Relaxed surfaces of AuInSe2 (I-42d)

Miller indices refer to the conventional cell with roughly a = 6.0 Å, c = 11.9 Å. A slab's termination, or an adsorbate's site, needn't be the most stable one. Unless it was free, the lattice is the bulk crystal's, which may come from another functional.

A (101) slab (6 Au, 6 In and 12 Se atoms), relaxed in r2SCAN with the first 10 atoms held:
24
Lattice="6.0666 0 0 -3.0333 6.7319 0 0 0 29.9211" pbc="T T F"
Se 1.517 6.018 11.919
Au 3.033 3.998 12.586
Se 1.528 1.974 13.263
Au 0 6.681 13.94
Se -1.517 4.662 14.606
In 0 2.632 15.294
Se 4.538 0.607 15.971
In 3.033 5.314 16.648
Se 1.517 3.284 17.335
Au 3.033 1.265 18.002
Se 1.297 4.685 7.524
Au 2.997 6.304 8.209
Au 2.936 3.524 8.976
Se 1.765 0.853 9.218
In 0.146 5.389 9.744
Se -1.348 3.381 10.658
In 0.079 1.215 11.196
Se -1.513 5.981 18.678
Au 0.715 4.224 19.521
Se 4.705 2.236 19.771
In -0.021 0.113 20.662
In 2.567 2.709 21.12
Se 1.477 5.019 21.737
Se 1.584 0.863 22.507

A (100) slab (8 Au, 8 In and 16 Se atoms), relaxed in r2SCAN with the first 12 atoms held:
32
Lattice="6.0666 0 0 0 12.0197 0 0 0 26.4732" pbc="T T F"
Se 4.55 1.502 11.732
Se 1.528 4.507 11.72
Se 4.55 7.512 11.708
Se 1.505 10.517 11.72
Au 0 0 13.237
Au 3.033 3.005 13.237
In 0 6.01 13.237
In 3.033 9.015 13.237
Se 1.517 1.502 14.741
Se 4.538 4.507 14.753
Se 1.517 7.512 14.765
Se 4.562 10.517 14.753
Se 5.058 4.197 8.108
Au 3.152 2.703 8.306
Se 1.172 7.095 8.295
Au 3.171 5.67 8.575
Se 1.313 1.18 8.727
Se 4.668 10.363 8.755
In 3.368 8.272 9.269
In 0.035 2.998 10.218
Au 0.869 8.706 10.165
In 3.146 11.962 10.15
In 3.069 0.007 16.255
In 0.113 3.063 16.323
Au 3.902 6.319 16.308
In 0.334 6.753 17.204
Se 4.346 1.825 17.746
Se 1.635 4.662 17.718
Au 0.137 9.355 17.898
Au 0.118 0.302 18.167
Se 4.205 7.93 18.178
Se 2.025 10.828 18.365

A (110) slab (6 Au, 6 In and 12 Se atoms), relaxed in r2SCAN with the first 8 atoms held:
24
Lattice="7.3838 0 0 -2.3994 6.983 0 0 0 25.0809" pbc="T T F"
Au 3.692 0 11.468
Se 3.71 2.612 11.46
In -1.2 3.492 11.468
Se -1.172 6.117 11.476
Au 0 0 13.613
Se 0.018 2.612 13.621
In 2.492 3.492 13.613
Se 2.52 6.117 13.605
Se 3.817 2.744 6.642
Se -1.075 6.191 7.245
In 3.411 0.505 7.885
Au 5.878 2.888 7.935
Au 3.142 3.131 9.035
Se 2.56 5.989 9.332
In 4.975 6.952 9.283
Se 0.31 2.601 9.522
Se 4.002 2.601 15.559
Se -1.132 5.989 15.748
In 1.283 6.952 15.798
Au -0.55 3.131 16.046
Au 2.186 2.888 17.146
In 7.103 0.505 17.196
Se 2.617 6.191 17.836
Se 0.125 2.744 18.439
